Relaxed structures: Pnma Na2S5(001) on I4/mcm Ba3SiO5(001)

1 cell of Na2S5(001) on 2 of Ba3SiO5(001), with [100] along [100]; the film is strained by +0.8% and −4.2% in the plane and +1.7% along its normal. The learned potential PET-MAD placed the film on the substrate, for up to three pairs of terminations. DFT then relaxed up to 6 Å on each side of the interface, with the rest of the substrate held and the rest of the film rigid, and the same atoms of each slab alone.

The strained slab of Pnma Na2S5(001) alone (28 Na and 70 S atoms), relaxed in r2SCAN+rVV10:
98
Lattice="7.2517 0 0 0 14.5035 0 0 0 38.4" pbc="T T F"
S 6.779 9.06 7.335
S 0.408 10.71 8.191
S 0.187 7.357 8.301
Na 4.274 5.601 9.437
S 6.426 11.368 9.72
Na 4.498 9.429 10.024
S 6.308 7.187 10.051
S 5.121 1.762 10.199
Na 0.86 9.309 10.696
S 2.6 7.098 10.963
S 4.387 0.078 11.087
S 2.734 11.374 11.069
S 4.255 3.408 11.157
Na 0.407 12.708 11.873
Na 0.409 5.655 12.009
S 3.879 7.463 12.559
S 3.923 10.831 12.645
S 5.491 3.993 12.717
S 5.516 14.26 12.8
Na 0.078 1.876 13.066
S 6.736 9.161 13.259
S 3.117 9.132 13.523
Na 3.738 1.848 13.626
S 1.9 4.017 13.852
S 1.897 14.25 13.856
S 0.264 7.481 14.208
S 0.252 10.85 14.175
Na 4.084 5.521 14.823
Na 4.082 12.774 14.823
S 0.706 0.173 15.486
S 0.704 3.614 15.491
S 6.25 7.006 15.777
S 6.259 11.294 15.766
Na 4.441 9.15 15.996
S 5.089 1.893 16.181
S 1.466 1.894 16.38
Na 0.814 9.149 16.567
S 2.623 7.008 16.785
S 2.634 11.29 16.797
S 4.327 0.174 17.075
S 4.337 3.617 17.074
Na 0.454 5.516 17.74
Na 0.456 12.777 17.739
S 3.829 7.421 18.402
S 3.836 10.866 18.414
S 5.537 4.028 18.695
S 5.534 14.261 18.69
Na 0.1 1.893 18.914
S 6.7 9.147 19.101
S 3.073 9.142 19.299
Na 3.721 1.896 19.486
S 1.907 4.041 19.713
S 1.91 14.254 19.706
S 0.198 7.421 19.991
S 0.218 10.866 19.992
Na 4.084 5.521 20.66
Na 4.082 12.774 20.659
S 0.706 0.173 21.322
S 0.704 3.614 21.328
S 6.25 7.006 21.613
S 6.259 11.294 21.603
Na 4.441 9.15 21.833
S 5.089 1.893 22.017
S 1.466 1.894 22.217
Na 0.814 9.149 22.404
S 2.623 7.008 22.622
S 2.634 11.29 22.634
S 4.327 0.174 22.911
S 4.337 3.617 22.91
Na 0.454 5.516 23.577
Na 0.456 12.777 23.576
S 3.856 7.429 24.22
S 3.869 10.824 24.216
S 5.517 4.03 24.551
S 5.517 14.277 24.552
Na 0.109 1.937 24.769
S 6.727 9.161 24.879
S 3.103 9.121 25.143
Na 3.706 1.907 25.29
S 1.891 4.022 25.591
S 0.25 7.429 25.74
S 1.856 14.294 25.7
S 0.247 10.833 25.832
Na 4.034 12.656 26.38
Na 4.035 5.57 26.511
S 0.63 0.393 27.251
S 0.781 3.727 27.31
S 6.34 6.947 27.348
S 6.242 11.213 27.435
Na 4.474 9.008 27.705
S 1.496 2.036 28.21
Na 0.881 8.919 28.261
S 2.724 11.136 28.39
S 2.773 6.938 28.646
Na 0.675 12.692 28.925
S 3.817 10.924 30.144
S 3.982 7.541 30.192
S 3.157 9.202 31.087
